Relaxed structures from a DFT study of an adlayer of CH3 on Ir(111)

They can include metastable forms and reference structures, such as a clean host or a free molecule. Learned potentials proposed many of the starting structures, and made any amorphous part.

A slab (C6H18Ir96), relaxed in rev-vdW-DF2 with the first 64 atoms held:
120
Lattice="10.9144 0 0 -5.4572 9.4522 0 0 0 27.5" pbc="T T F"
Ir 1.364 0.788 6
Ir 4.093 0.788 6
Ir 6.822 0.788 6
Ir 9.55 0.788 6
Ir 0 3.151 6
Ir 2.729 3.151 6
Ir 5.457 3.151 6
Ir 8.186 3.151 6
Ir -1.364 5.514 6
Ir 1.364 5.514 6
Ir 4.093 5.514 6
Ir 6.822 5.514 6
Ir -2.729 7.877 6
Ir 0 7.877 6
Ir 2.729 7.877 6
Ir 5.457 7.877 6
Ir 0 0 8.228
Ir 2.729 0 8.228
Ir 5.457 0 8.228
Ir 8.186 0 8.228
Ir -1.364 2.363 8.228
Ir 1.364 2.363 8.228
Ir 4.093 2.363 8.228
Ir 6.822 2.363 8.228
Ir -2.729 4.726 8.228
Ir 0 4.726 8.228
Ir 2.729 4.726 8.228
Ir 5.457 4.726 8.228
Ir -4.093 7.089 8.228
Ir -1.364 7.089 8.228
Ir 1.364 7.089 8.228
Ir 4.093 7.089 8.228
Ir 0 1.575 10.456
Ir 2.729 1.575 10.456
Ir 5.457 1.575 10.456
Ir 8.186 1.575 10.456
Ir -1.364 3.938 10.456
Ir 1.364 3.938 10.456
Ir 4.093 3.938 10.456
Ir 6.822 3.938 10.456
Ir -2.729 6.301 10.456
Ir 0 6.301 10.456
Ir 2.729 6.301 10.456
Ir 5.457 6.301 10.456
Ir -4.093 8.665 10.456
Ir -1.364 8.665 10.456
Ir 1.364 8.665 10.456
Ir 4.093 8.665 10.456
Ir 1.364 0.788 12.684
Ir 4.093 0.788 12.684
Ir 6.822 0.788 12.684
Ir 9.55 0.788 12.684
Ir 0 3.151 12.684
Ir 2.729 3.151 12.684
Ir 5.457 3.151 12.684
Ir 8.186 3.151 12.684
Ir -1.364 5.514 12.684
Ir 1.364 5.514 12.684
Ir 4.093 5.514 12.684
Ir 6.822 5.514 12.684
Ir -2.729 7.877 12.684
Ir 0 7.877 12.684
Ir 2.729 7.877 12.684
Ir 5.457 7.877 12.684
Ir -0.001 0.011 14.901
Ir 8.18 0.004 14.934
Ir 6.835 2.349 14.911
Ir 9.553 2.341 14.931
Ir 1.361 2.351 14.903
Ir 4.11 2.368 14.913
Ir 0.009 4.723 14.89
Ir 2.748 4.719 14.902
Ir 5.452 4.728 14.927
Ir 8.188 4.719 14.884
Ir -1.354 7.105 14.902
Ir 1.379 7.104 14.914
Ir 4.106 7.088 14.903
Ir 6.816 7.079 14.902
Ir -2.709 9.444 14.903
Ir 0.01 9.439 14.927
Ir 2.745 1.574 17.043
Ir -4.089 8.656 17.04
Ir 5.468 1.57 17.056
Ir 1.361 3.948 17.054
Ir 6.843 3.949 17.055
Ir -1.348 3.958 17.06
Ir -2.705 6.28 17.052
Ir 0.005 6.279 17.06
Ir 2.743 6.278 17.056
Ir 4.115 8.663 17.053
Ir 0.041 1.567 17.202
Ir 8.183 1.598 17.2
Ir 4.094 3.916 17.202
Ir 5.475 6.317 17.204
Ir 1.388 8.63 17.194
Ir -1.381 8.657 17.201
C 0.315 1.531 19.307
C 8.034 1.879 19.299
C 4.023 3.687 19.312
C 5.586 6.522 19.314
C 1.561 8.323 19.288
C -1.629 8.698 19.308
H 1.38 1.486 19.579
H 6.981 1.883 19.614
H 3.574 2.723 19.593
H 8.494 2.833 19.594
H 1.099 7.369 19.581
H 6.019 7.493 19.597
H 2.617 8.311 19.593
H -2.692 8.729 19.585
H 4.326 0.14 19.712
H -0.192 0.648 19.721
H -0.121 2.446 19.73
H 5.042 3.739 19.718
H 3.412 4.497 19.733
H 6.219 5.72 19.719
H 4.574 6.446 19.735
H -1.176 7.794 19.735
H 8.559 1.051 19.79
H 1.044 9.149 19.79

A slab (C8H24Ir96), relaxed in rev-vdW-DF2 with the first 64 atoms held:
128
Lattice="10.9144 0 0 -5.4572 9.4522 0 0 0 27.5" pbc="T T F"
Ir 1.364 0.788 6
Ir 4.093 0.788 6
Ir 6.822 0.788 6
Ir 9.55 0.788 6
Ir 0 3.151 6
Ir 2.729 3.151 6
Ir 5.457 3.151 6
Ir 8.186 3.151 6
Ir -1.364 5.514 6
Ir 1.364 5.514 6
Ir 4.093 5.514 6
Ir 6.822 5.514 6
Ir -2.729 7.877 6
Ir 0 7.877 6
Ir 2.729 7.877 6
Ir 5.457 7.877 6
Ir 0 0 8.228
Ir 2.729 0 8.228
Ir 5.457 0 8.228
Ir 8.186 0 8.228
Ir -1.364 2.363 8.228
Ir 1.364 2.363 8.228
Ir 4.093 2.363 8.228
Ir 6.822 2.363 8.228
Ir -2.729 4.726 8.228
Ir 0 4.726 8.228
Ir 2.729 4.726 8.228
Ir 5.457 4.726 8.228
Ir -4.093 7.089 8.228
Ir -1.364 7.089 8.228
Ir 1.364 7.089 8.228
Ir 4.093 7.089 8.228
Ir 0 1.575 10.456
Ir 2.729 1.575 10.456
Ir 5.457 1.575 10.456
Ir 8.186 1.575 10.456
Ir -1.364 3.938 10.456
Ir 1.364 3.938 10.456
Ir 4.093 3.938 10.456
Ir 6.822 3.938 10.456
Ir -2.729 6.301 10.456
Ir 0 6.301 10.456
Ir 2.729 6.301 10.456
Ir 5.457 6.301 10.456
Ir -4.093 8.665 10.456
Ir -1.364 8.665 10.456
Ir 1.364 8.665 10.456
Ir 4.093 8.665 10.456
Ir 1.364 0.788 12.684
Ir 4.093 0.788 12.684
Ir 6.822 0.788 12.684
Ir 9.55 0.788 12.684
Ir 0 3.151 12.684
Ir 2.729 3.151 12.684
Ir 5.457 3.151 12.684
Ir 8.186 3.151 12.684
Ir -1.364 5.514 12.684
Ir 1.364 5.514 12.684
Ir 4.093 5.514 12.684
Ir 6.822 5.514 12.684
Ir -2.729 7.877 12.684
Ir 0 7.877 12.684
Ir 2.729 7.877 12.684
Ir 5.457 7.877 12.684
Ir 0.019 0.001 14.92
Ir 5.476 0.001 14.92
Ir -1.349 2.352 14.901
Ir 1.359 2.362 14.921
Ir 4.108 2.352 14.901
Ir 6.816 2.362 14.921
Ir 0.019 4.727 14.92
Ir 2.727 4.713 14.902
Ir 5.476 4.727 14.92
Ir 8.184 4.713 14.902
Ir -1.349 7.078 14.901
Ir 1.359 7.088 14.921
Ir 4.108 7.078 14.901
Ir 6.816 7.088 14.921
Ir -2.73 9.439 14.902
Ir 2.727 9.439 14.902
Ir 2.734 1.56 17.038
Ir 8.191 1.559 17.038
Ir -1.348 3.928 17.038
Ir 4.109 3.928 17.038
Ir -2.723 6.286 17.038
Ir 2.734 6.286 17.038
Ir -1.348 8.654 17.038
Ir 4.109 8.654 17.038
Ir -0.021 1.569 17.192
Ir 5.436 1.569 17.192
Ir 1.408 3.926 17.189
Ir 6.865 3.926 17.189
Ir -0.021 6.296 17.192
Ir 5.436 6.296 17.192
Ir -4.049 8.652 17.189
Ir 1.408 8.652 17.189
C -0.349 1.558 19.288
C 5.108 1.558 19.288
C 1.755 3.92 19.283
C 7.212 3.919 19.283
C -0.349 6.285 19.288
C 5.108 6.284 19.288
C -3.702 8.646 19.283
C 1.755 8.646 19.283
H 2.314 0.088 19.593
H 7.772 0.088 19.593
H 4.543 0.665 19.591
H 10 0.665 19.591
H -0.908 2.451 19.604
H 4.549 2.451 19.604
H 2.322 3.029 19.588
H 7.78 3.028 19.588
H 2.314 4.814 19.593
H 7.772 4.814 19.593
H -0.915 5.392 19.592
H 4.542 5.391 19.591
H -0.908 7.178 19.604
H 4.55 7.177 19.604
H -3.135 7.755 19.588
H 2.323 7.755 19.588
H 0.629 1.551 19.783
H 6.086 1.551 19.783
H 0.779 3.914 19.782
H 6.236 3.914 19.782
H 0.629 6.278 19.783
H 6.086 6.277 19.783
H -4.678 8.64 19.782
H 0.779 8.64 19.782

A slab (C8H24Ir96), relaxed in rev-vdW-DF2 with the first 64 atoms held:
128
Lattice="10.9144 0 0 -5.4572 9.4522 0 0 0 27.5" pbc="T T F"
Ir 1.364 0.788 6
Ir 4.093 0.788 6
Ir 6.822 0.788 6
Ir 9.55 0.788 6
Ir 0 3.151 6
Ir 2.729 3.151 6
Ir 5.457 3.151 6
Ir 8.186 3.151 6
Ir -1.364 5.514 6
Ir 1.364 5.514 6
Ir 4.093 5.514 6
Ir 6.822 5.514 6
Ir -2.729 7.877 6
Ir 0 7.877 6
Ir 2.729 7.877 6
Ir 5.457 7.877 6
Ir 0 0 8.228
Ir 2.729 0 8.228
Ir 5.457 0 8.228
Ir 8.186 0 8.228
Ir -1.364 2.363 8.228
Ir 1.364 2.363 8.228
Ir 4.093 2.363 8.228
Ir 6.822 2.363 8.228
Ir -2.729 4.726 8.228
Ir 0 4.726 8.228
Ir 2.729 4.726 8.228
Ir 5.457 4.726 8.228
Ir -4.093 7.089 8.228
Ir -1.364 7.089 8.228
Ir 1.364 7.089 8.228
Ir 4.093 7.089 8.228
Ir 0 1.575 10.456
Ir 2.729 1.575 10.456
Ir 5.457 1.575 10.456
Ir 8.186 1.575 10.456
Ir -1.364 3.938 10.456
Ir 1.364 3.938 10.456
Ir 4.093 3.938 10.456
Ir 6.822 3.938 10.456
Ir -2.729 6.301 10.456
Ir 0 6.301 10.456
Ir 2.729 6.301 10.456
Ir 5.457 6.301 10.456
Ir -4.093 8.665 10.456
Ir -1.364 8.665 10.456
Ir 1.364 8.665 10.456
Ir 4.093 8.665 10.456
Ir 1.364 0.788 12.684
Ir 4.093 0.788 12.684
Ir 6.822 0.788 12.684
Ir 9.55 0.788 12.684
Ir 0 3.151 12.684
Ir 2.729 3.151 12.684
Ir 5.457 3.151 12.684
Ir 8.186 3.151 12.684
Ir -1.364 5.514 12.684
Ir 1.364 5.514 12.684
Ir 4.093 5.514 12.684
Ir 6.822 5.514 12.684
Ir -2.729 7.877 12.684
Ir 0 7.877 12.684
Ir 2.729 7.877 12.684
Ir 5.457 7.877 12.684
Ir 5.484 0.008 14.928
Ir 8.175 0.003 14.933
Ir 1.374 2.372 14.891
Ir 4.131 2.354 14.902
Ir 9.54 2.353 14.899
Ir 0.014 4.728 14.923
Ir 2.729 4.72 14.895
Ir 5.478 4.726 14.928
Ir 8.177 4.714 14.897
Ir -1.353 7.077 14.903
Ir 1.353 7.093 14.927
Ir 4.094 7.079 14.899
Ir 6.814 7.088 14.913
Ir -5.447 9.44 14.883
Ir -2.723 9.436 14.898
Ir 6.831 2.357 14.964
Ir 0.036 1.573 17.022
Ir 2.744 1.569 17.026
Ir -1.353 3.923 17.032
Ir 4.093 3.932 17.044
Ir -2.741 6.301 17.038
Ir 2.715 6.269 17.037
Ir -1.354 8.649 17.042
Ir 4.118 8.66 17.028
Ir 5.44 1.563 17.195
Ir 8.261 1.566 17.198
Ir 1.396 3.905 17.206
Ir 6.838 3.957 17.195
Ir -0.042 6.281 17.198
Ir 5.421 6.322 17.186
Ir 1.391 8.63 17.193
Ir -4.061 8.679 17.193
C 8.886 1.625 19.237
C 5.121 1.508 19.292
C 1.553 3.684 19.311
C 6.909 4.167 19.302
C -0.509 6.152 19.27
C 4.957 6.537 19.252
C 1.666 8.319 19.273
C -3.849 8.894 19.294
H 9.615 0.837 19.482
H 9.339 2.591 19.505
H -1.166 5.299 19.496
H 1.978 7.289 19.494
H 4.433 7.479 19.473
H 2.207 0.327 19.555
H 4.558 0.608 19.58
H 4.559 2.393 19.622
H 2.124 2.785 19.584
H 7.423 5.096 19.584
H 4.321 5.705 19.59
H -1.006 7.072 19.612
H 7.438 3.325 19.744
H 0.544 3.601 19.738
H 5.886 4.195 19.692
H 2.06 4.563 19.735
H -3.355 8.003 19.708
H -4.845 9.003 19.746
H 2.43 8.994 19.665
H 6.096 1.492 19.793
H 0.432 6.021 19.815
H 5.904 6.527 19.803
H 0.708 8.511 19.772
H 7.987 1.471 19.85

A slab (C8H24Ir96), relaxed in rev-vdW-DF2 with the first 64 atoms held:
128
Lattice="10.9144 0 0 -5.4572 9.4522 0 0 0 27.5" pbc="T T F"
Ir 1.364 0.788 6
Ir 4.093 0.788 6
Ir 6.822 0.788 6
Ir 9.55 0.788 6
Ir 0 3.151 6
Ir 2.729 3.151 6
Ir 5.457 3.151 6
Ir 8.186 3.151 6
Ir -1.364 5.514 6
Ir 1.364 5.514 6
Ir 4.093 5.514 6
Ir 6.822 5.514 6
Ir -2.729 7.877 6
Ir 0 7.877 6
Ir 2.729 7.877 6
Ir 5.457 7.877 6
Ir 0 0 8.228
Ir 2.729 0 8.228
Ir 5.457 0 8.228
Ir 8.186 0 8.228
Ir -1.364 2.363 8.228
Ir 1.364 2.363 8.228
Ir 4.093 2.363 8.228
Ir 6.822 2.363 8.228
Ir -2.729 4.726 8.228
Ir 0 4.726 8.228
Ir 2.729 4.726 8.228
Ir 5.457 4.726 8.228
Ir -4.093 7.089 8.228
Ir -1.364 7.089 8.228
Ir 1.364 7.089 8.228
Ir 4.093 7.089 8.228
Ir 0 1.575 10.456
Ir 2.729 1.575 10.456
Ir 5.457 1.575 10.456
Ir 8.186 1.575 10.456
Ir -1.364 3.938 10.456
Ir 1.364 3.938 10.456
Ir 4.093 3.938 10.456
Ir 6.822 3.938 10.456
Ir -2.729 6.301 10.456
Ir 0 6.301 10.456
Ir 2.729 6.301 10.456
Ir 5.457 6.301 10.456
Ir -4.093 8.665 10.456
Ir -1.364 8.665 10.456
Ir 1.364 8.665 10.456
Ir 4.093 8.665 10.456
Ir 1.364 0.788 12.684
Ir 4.093 0.788 12.684
Ir 6.822 0.788 12.684
Ir 9.55 0.788 12.684
Ir 0 3.151 12.684
Ir 2.729 3.151 12.684
Ir 5.457 3.151 12.684
Ir 8.186 3.151 12.684
Ir -1.364 5.514 12.684
Ir 1.364 5.514 12.684
Ir 4.093 5.514 12.684
Ir 6.822 5.514 12.684
Ir -2.729 7.877 12.684
Ir 0 7.877 12.684
Ir 2.729 7.877 12.684
Ir 5.457 7.877 12.684
Ir 0.018 0.002 14.92
Ir 5.475 0.002 14.92
Ir -1.35 2.352 14.901
Ir 1.358 2.363 14.921
Ir 4.107 2.353 14.901
Ir 6.816 2.363 14.921
Ir 0.018 4.728 14.92
Ir 2.726 4.714 14.902
Ir 5.476 4.728 14.92
Ir 8.184 4.714 14.902
Ir -1.35 7.079 14.901
Ir 1.358 7.089 14.921
Ir 4.108 7.078 14.901
Ir 6.816 7.089 14.921
Ir -2.731 9.44 14.902
Ir 2.726 9.44 14.902
Ir 2.733 1.561 17.038
Ir 8.191 1.561 17.038
Ir -1.349 3.93 17.038
Ir 4.108 3.929 17.038
Ir -2.724 6.287 17.038
Ir 2.734 6.287 17.038
Ir -1.349 8.656 17.038
Ir 4.108 8.655 17.038
Ir -0.022 1.571 17.192
Ir 5.435 1.571 17.192
Ir 1.407 3.927 17.188
Ir 6.864 3.928 17.188
Ir -0.022 6.297 17.191
Ir 5.435 6.297 17.192
Ir -4.05 8.653 17.188
Ir 1.407 8.653 17.189
C -0.35 1.562 19.288
C 5.106 1.562 19.288
C 1.754 3.922 19.283
C 7.211 3.922 19.282
C -0.35 6.287 19.288
C 5.107 6.287 19.288
C -3.704 8.648 19.283
C 1.753 8.65 19.283
H 2.312 0.091 19.592
H 7.769 0.093 19.591
H 4.539 0.67 19.592
H 9.997 0.669 19.592
H -0.908 2.455 19.603
H 4.548 2.456 19.603
H 2.321 3.031 19.588
H 7.779 3.032 19.588
H 2.314 4.817 19.592
H 7.77 4.817 19.591
H -0.916 5.394 19.591
H 4.541 5.395 19.591
H -0.908 7.18 19.602
H 4.548 7.181 19.602
H -3.137 7.758 19.589
H 2.321 7.76 19.59
H 0.627 1.554 19.784
H 6.083 1.555 19.784
H 0.779 3.918 19.782
H 6.235 3.917 19.782
H 0.627 6.28 19.783
H 6.084 6.281 19.784
H -4.68 8.644 19.782
H 0.778 8.645 19.782

A slab (C8H24Ir96), relaxed in rev-vdW-DF2 with the first 64 atoms held:
128
Lattice="10.9144 0 0 -5.4572 9.4522 0 0 0 27.5" pbc="T T F"
Ir 1.364 0.788 6
Ir 4.093 0.788 6
Ir 6.822 0.788 6
Ir 9.55 0.788 6
Ir 0 3.151 6
Ir 2.729 3.151 6
Ir 5.457 3.151 6
Ir 8.186 3.151 6
Ir -1.364 5.514 6
Ir 1.364 5.514 6
Ir 4.093 5.514 6
Ir 6.822 5.514 6
Ir -2.729 7.877 6
Ir 0 7.877 6
Ir 2.729 7.877 6
Ir 5.457 7.877 6
Ir 0 0 8.228
Ir 2.729 0 8.228
Ir 5.457 0 8.228
Ir 8.186 0 8.228
Ir -1.364 2.363 8.228
Ir 1.364 2.363 8.228
Ir 4.093 2.363 8.228
Ir 6.822 2.363 8.228
Ir -2.729 4.726 8.228
Ir 0 4.726 8.228
Ir 2.729 4.726 8.228
Ir 5.457 4.726 8.228
Ir -4.093 7.089 8.228
Ir -1.364 7.089 8.228
Ir 1.364 7.089 8.228
Ir 4.093 7.089 8.228
Ir 0 1.575 10.456
Ir 2.729 1.575 10.456
Ir 5.457 1.575 10.456
Ir 8.186 1.575 10.456
Ir -1.364 3.938 10.456
Ir 1.364 3.938 10.456
Ir 4.093 3.938 10.456
Ir 6.822 3.938 10.456
Ir -2.729 6.301 10.456
Ir 0 6.301 10.456
Ir 2.729 6.301 10.456
Ir 5.457 6.301 10.456
Ir -4.093 8.665 10.456
Ir -1.364 8.665 10.456
Ir 1.364 8.665 10.456
Ir 4.093 8.665 10.456
Ir 1.364 0.788 12.684
Ir 4.093 0.788 12.684
Ir 6.822 0.788 12.684
Ir 9.55 0.788 12.684
Ir 0 3.151 12.684
Ir 2.729 3.151 12.684
Ir 5.457 3.151 12.684
Ir 8.186 3.151 12.684
Ir -1.364 5.514 12.684
Ir 1.364 5.514 12.684
Ir 4.093 5.514 12.684
Ir 6.822 5.514 12.684
Ir -2.729 7.877 12.684
Ir 0 7.877 12.684
Ir 2.729 7.877 12.684
Ir 5.457 7.877 12.684
Ir 8.211 0.004 14.928
Ir 10.905 -0.001 14.926
Ir 1.355 2.359 14.885
Ir 4.084 2.36 14.923
Ir 6.85 2.351 14.903
Ir -2.708 4.724 14.922
Ir -0.01 4.718 14.892
Ir 2.746 4.73 14.92
Ir 5.458 4.715 14.893
Ir -1.372 7.085 14.913
Ir 1.378 7.079 14.902
Ir 4.082 7.091 14.925
Ir 6.826 7.078 14.894
Ir -2.715 9.443 14.899
Ir 0 9.435 14.901
Ir -1.36 2.357 14.954
Ir 5.478 1.563 17.03
Ir 6.828 3.933 17.041
Ir 1.368 3.96 17.025
Ir -0.005 6.298 17.039
Ir 5.454 6.277 17.038
Ir -4.082 8.617 17.023
Ir 1.374 8.65 17.044
Ir 2.746 1.585 17.087
Ir 0.069 1.565 17.153
Ir 8.175 1.567 17.189
Ir -1.336 3.945 17.194
Ir 4.138 3.919 17.196
Ir -2.754 6.302 17.192
Ir 2.703 6.288 17.197
Ir 4.118 8.643 17.199
Ir -1.328 8.66 17.19
C 1.282 1.543 18.927
H 2.462 1.542 18.941
C 7.823 1.572 19.285
C 4.327 3.716 19.301
C -1.15 4.034 19.304
C 2.307 6.162 19.28
C -3.15 6.413 19.277
C 4.298 8.545 19.307
C -1.128 8.851 19.294
H 1.087 0.629 19.507
H 1.083 2.445 19.523
H 1.756 5.242 19.528
H -3.697 7.331 19.538
H 4.878 0.312 19.567
H 7.252 0.682 19.585
H 7.264 2.468 19.588
H 4.884 2.808 19.575
H -0.555 4.908 19.608
H 7.162 5.551 19.599
H 1.709 7.022 19.615
H 4.908 7.682 19.611
H 10.211 0.011 19.69
H -0.677 3.125 19.686
H 3.325 3.667 19.749
H -2.151 4.115 19.738
H 4.86 4.588 19.707
H -0.585 7.983 19.696
H 3.298 8.447 19.74
H -2.128 8.89 19.748
H 8.794 1.564 19.792
H 3.269 6.154 19.804
H -2.189 6.41 19.803

A slab (C9H27Ir96), relaxed in rev-vdW-DF2 with the first 64 atoms held:
132
Lattice="10.9144 0 0 -5.4572 9.4522 0 0 0 27.5" pbc="T T F"
Ir 1.364 0.788 6
Ir 4.093 0.788 6
Ir 6.822 0.788 6
Ir 9.55 0.788 6
Ir 0 3.151 6
Ir 2.729 3.151 6
Ir 5.457 3.151 6
Ir 8.186 3.151 6
Ir -1.364 5.514 6
Ir 1.364 5.514 6
Ir 4.093 5.514 6
Ir 6.822 5.514 6
Ir -2.729 7.877 6
Ir 0 7.877 6
Ir 2.729 7.877 6
Ir 5.457 7.877 6
Ir 0 0 8.228
Ir 2.729 0 8.228
Ir 5.457 0 8.228
Ir 8.186 0 8.228
Ir -1.364 2.363 8.228
Ir 1.364 2.363 8.228
Ir 4.093 2.363 8.228
Ir 6.822 2.363 8.228
Ir -2.729 4.726 8.228
Ir 0 4.726 8.228
Ir 2.729 4.726 8.228
Ir 5.457 4.726 8.228
Ir -4.093 7.089 8.228
Ir -1.364 7.089 8.228
Ir 1.364 7.089 8.228
Ir 4.093 7.089 8.228
Ir 0 1.575 10.456
Ir 2.729 1.575 10.456
Ir 5.457 1.575 10.456
Ir 8.186 1.575 10.456
Ir -1.364 3.938 10.456
Ir 1.364 3.938 10.456
Ir 4.093 3.938 10.456
Ir 6.822 3.938 10.456
Ir -2.729 6.301 10.456
Ir 0 6.301 10.456
Ir 2.729 6.301 10.456
Ir 5.457 6.301 10.456
Ir -4.093 8.665 10.456
Ir -1.364 8.665 10.456
Ir 1.364 8.665 10.456
Ir 4.093 8.665 10.456
Ir 1.364 0.788 12.684
Ir 4.093 0.788 12.684
Ir 6.822 0.788 12.684
Ir 9.55 0.788 12.684
Ir 0 3.151 12.684
Ir 2.729 3.151 12.684
Ir 5.457 3.151 12.684
Ir 8.186 3.151 12.684
Ir -1.364 5.514 12.684
Ir 1.364 5.514 12.684
Ir 4.093 5.514 12.684
Ir 6.822 5.514 12.684
Ir -2.729 7.877 12.684
Ir 0 7.877 12.684
Ir 2.729 7.877 12.684
Ir 5.457 7.877 12.684
Ir 0.016 0.025 14.894
Ir 2.745 0.017 14.922
Ir 8.199 0.01 14.876
Ir 4.073 2.38 14.936
Ir 6.829 2.361 14.886
Ir -2.71 4.705 14.895
Ir 0.02 4.683 14.937
Ir 5.439 4.73 14.927
Ir -1.351 7.089 14.884
Ir 1.389 7.06 14.886
Ir 4.095 7.067 14.917
Ir 6.816 7.086 14.893
Ir -0.008 9.451 14.875
Ir -1.347 2.36 14.953
Ir 1.373 2.363 14.979
Ir 2.732 4.713 14.969
Ir 5.458 1.555 17.021
Ir 6.833 3.945 17.027
Ir -2.715 6.302 17.008
Ir 0.014 6.283 17.022
Ir -4.069 8.659 17.027
Ir 1.374 8.659 16.998
Ir 4.103 8.667 17.015
Ir -0.022 1.533 17.2
Ir 2.766 1.531 17.201
Ir 8.136 1.552 17.163
Ir 1.37 3.941 17.207
Ir 4.154 3.943 17.191
Ir -1.397 3.965 17.194
Ir 2.726 6.348 17.193
Ir 5.51 6.343 17.183
Ir -1.316 8.607 17.17
C -0.272 1.027 19.248
C 7.541 1.356 19.205
C 4.73 3.914 19.238
C 5.992 6.784 19.214
C -1.003 8.08 19.209
C 2.933 1.25 19.289
C 1.301 4.077 19.315
C -1.794 4.315 19.255
C 2.631 6.867 19.253
H -0.449 7.133 19.347
H 10.099 0.078 19.403
H 6.453 1.481 19.365
H 5.824 3.888 19.388
H -4.479 7.788 19.362
H 8.055 4.195 19.5
H 3.259 7.74 19.486
H 2.459 0.311 19.598
H 7.817 0.365 19.592
H 3.984 1.197 19.595
H 0.775 4.987 19.626
H -1.496 5.328 19.558
H 6.708 6.048 19.607
H 1.606 7.1 19.572
H 0.706 0.929 19.723
H -0.851 1.813 19.742
H 4.309 3.033 19.725
H 0.769 3.208 19.711
H 2.318 4.101 19.713
H 4.364 4.823 19.723
H -1.978 7.958 19.702
H -0.421 8.87 19.705
H 2.445 2.091 19.789
H 8.049 2.135 19.785
H -1.213 3.594 19.841
H 2.988 6.01 19.836
H 5.064 6.75 19.796

A slab (C9H27Ir96), relaxed in rev-vdW-DF2 with the first 64 atoms held:
132
Lattice="10.9144 0 0 -5.4572 9.4522 0 0 0 27.5" pbc="T T F"
Ir 1.364 0.788 6
Ir 4.093 0.788 6
Ir 6.822 0.788 6
Ir 9.55 0.788 6
Ir 0 3.151 6
Ir 2.729 3.151 6
Ir 5.457 3.151 6
Ir 8.186 3.151 6
Ir -1.364 5.514 6
Ir 1.364 5.514 6
Ir 4.093 5.514 6
Ir 6.822 5.514 6
Ir -2.729 7.877 6
Ir 0 7.877 6
Ir 2.729 7.877 6
Ir 5.457 7.877 6
Ir 0 0 8.228
Ir 2.729 0 8.228
Ir 5.457 0 8.228
Ir 8.186 0 8.228
Ir -1.364 2.363 8.228
Ir 1.364 2.363 8.228
Ir 4.093 2.363 8.228
Ir 6.822 2.363 8.228
Ir -2.729 4.726 8.228
Ir 0 4.726 8.228
Ir 2.729 4.726 8.228
Ir 5.457 4.726 8.228
Ir -4.093 7.089 8.228
Ir -1.364 7.089 8.228
Ir 1.364 7.089 8.228
Ir 4.093 7.089 8.228
Ir 0 1.575 10.456
Ir 2.729 1.575 10.456
Ir 5.457 1.575 10.456
Ir 8.186 1.575 10.456
Ir -1.364 3.938 10.456
Ir 1.364 3.938 10.456
Ir 4.093 3.938 10.456
Ir 6.822 3.938 10.456
Ir -2.729 6.301 10.456
Ir 0 6.301 10.456
Ir 2.729 6.301 10.456
Ir 5.457 6.301 10.456
Ir -4.093 8.665 10.456
Ir -1.364 8.665 10.456
Ir 1.364 8.665 10.456
Ir 4.093 8.665 10.456
Ir 1.364 0.788 12.684
Ir 4.093 0.788 12.684
Ir 6.822 0.788 12.684
Ir 9.55 0.788 12.684
Ir 0 3.151 12.684
Ir 2.729 3.151 12.684
Ir 5.457 3.151 12.684
Ir 8.186 3.151 12.684
Ir -1.364 5.514 12.684
Ir 1.364 5.514 12.684
Ir 4.093 5.514 12.684
Ir 6.822 5.514 12.684
Ir -2.729 7.877 12.684
Ir 0 7.877 12.684
Ir 2.729 7.877 12.684
Ir 5.457 7.877 12.684
Ir 6.819 2.345 14.857
Ir -1.359 2.374 14.883
Ir 1.383 2.372 14.89
Ir 4.085 2.358 14.91
Ir -2.704 4.742 14.907
Ir 0.001 4.746 14.936
Ir 2.738 4.74 14.924
Ir 5.449 4.723 14.88
Ir -4.067 7.081 14.894
Ir 4.074 7.087 14.92
Ir 0.002 9.41 14.935
Ir 2.72 9.416 14.921
Ir 5.453 9.436 14.892
Ir -2.7 9.45 14.928
Ir -1.346 7.084 14.968
Ir 1.363 7.08 14.981
Ir 0 1.576 17.003
Ir 5.466 1.568 17.027
Ir 8.182 1.574 17.013
Ir 1.371 3.938 17.041
Ir 6.838 3.902 17.003
Ir 5.461 6.295 17.021
Ir -4.082 8.67 17.022
Ir 2.684 1.608 17.176
Ir -1.37 3.874 17.193
Ir 4.159 3.91 17.175
Ir -2.776 6.28 17.17
Ir -0.009 6.261 17.205
Ir 2.768 6.287 17.195
Ir -1.38 8.682 17.198
Ir 1.389 8.707 17.216
Ir 4.155 8.679 17.175
C 2.144 1.92 19.214
C -1.496 3.262 19.233
C 4.681 3.657 19.227
C -3.47 6.167 19.183
C 4.779 8.906 19.203
C -0.01 5.971 19.299
C 2.98 6.208 19.295
H 6.387 6.474 19.319
C -1.584 8.831 19.296
C 1.456 9.252 19.273
H 8.674 2.463 19.405
H 5.055 2.643 19.448
H 1.786 2.946 19.415
H 5.855 8.704 19.368
H 6.437 0.774 19.462
H 1.359 1.223 19.536
H 5.451 4.374 19.541
H 10.037 0.473 19.562
H -0.524 2.904 19.599
H 0.453 5.016 19.573
H 7.53 5.142 19.563
H 4.037 6.156 19.581
H -2.641 8.881 19.583
H 2.486 9.31 19.635
H 4.371 0.285 19.656
H 2.47 5.324 19.69
H -1.036 5.973 19.673
H 2.532 7.106 19.727
H 3.044 1.753 19.815
H 3.773 3.825 19.815
H -1.799 4.135 19.823
H -2.865 6.85 19.79
H 0.56 6.777 19.765
H -1.122 7.959 19.763
H 4.219 8.184 19.808
H 0.903 8.499 19.844
